Relaxed structures: Pnma YScO3(100) on F-43m GaN(110)

1 cell of YScO3(100) on 3 of GaN(110), with [001] along [1-1-2]; the film is strained by +1.7% and −1.3% in the plane and +0.0% along its normal. The learned potential PET-MAD placed the film on the substrate, for up to three pairs of terminations. DFT then relaxed up to 6 Å on each side of the interface, with the rest of the substrate held and the rest of the film rigid, and the same atoms of each slab alone.

The strained slab of Pnma YScO3(100) alone (42 O, 14 Sc and 14 Y atoms), relaxed in r2SCAN+rVV10:
70
Lattice="3.1795 4.4965 0 -6.359 4.4965 0 0 0 32" pbc="T T F"
O -0.645 1.967 6.658
O -3.585 4.047 6.657
O -0.434 5.383 7.064
Y -4.917 5.789 7.332
Sc 1.508 4.967 7.508
Sc -1.473 7.076 7.508
Y -1.628 3.696 7.656
O -2.969 8.542 7.664
O 1.003 3.149 8.585
O -3.019 5.993 8.584
O -1.479 1.375 9.266
O -3.86 3.061 9.264
O -1.251 4.228 9.923
Y -3.346 8.01 9.917
Sc -0.083 2.541 10.287
Sc -3.23 4.767 10.285
O -5.255 5.311 10.514
Y -0.032 5.95 10.677
O 1.313 3.58 11.418
O -2.714 6.428 11.418
O -1.113 1.948 12.049
O -3.457 3.606 12.051
O -0.498 5.287 12.813
Y -4.801 5.94 12.789
Sc 1.505 4.75 13.144
Sc -1.676 6.998 13.144
Y -1.729 3.56 13.496
O -2.853 8.707 13.473
O 0.944 3.057 14.238
O -3.075 5.896 14.237
O -1.484 1.397 14.908
O -3.827 3.054 14.906
Y -3.321 8.055 15.648
O -1.265 4.21 15.671
Sc -0.086 2.502 15.999
Sc -3.268 4.749 15.999
O -5.268 5.287 16.329
Y -0.031 5.939 16.353
O 1.313 3.605 17.093
O -2.708 6.444 17.097
O -1.113 1.948 17.762
O -3.457 3.606 17.764
O -0.498 5.287 18.526
Y -4.801 5.94 18.502
Sc 1.505 4.75 18.857
Sc -1.676 6.998 18.857
Y -1.729 3.56 19.209
O -2.853 8.707 19.185
O -3.075 5.896 19.949
O 0.944 3.057 19.951
O -1.484 1.422 20.576
O -3.814 3.072 20.574
Y -3.32 8.045 21.33
O -1.277 4.186 21.466
Sc -0.089 2.461 21.709
Sc -3.302 4.731 21.713
O -5.279 5.273 22.076
Y -0.005 5.987 22.075
O 1.308 3.622 22.737
O -2.67 6.437 22.735
O -1.18 1.854 23.409
O -3.51 3.502 23.407
O -0.393 5.439 24.317
Y -4.911 5.797 24.349
Sc 1.489 4.526 24.492
Sc -1.882 6.91 24.491
Y -1.62 3.704 24.662
O -2.926 8.602 24.931
O 0.461 3.029 25.347
O -2.951 5.44 25.344
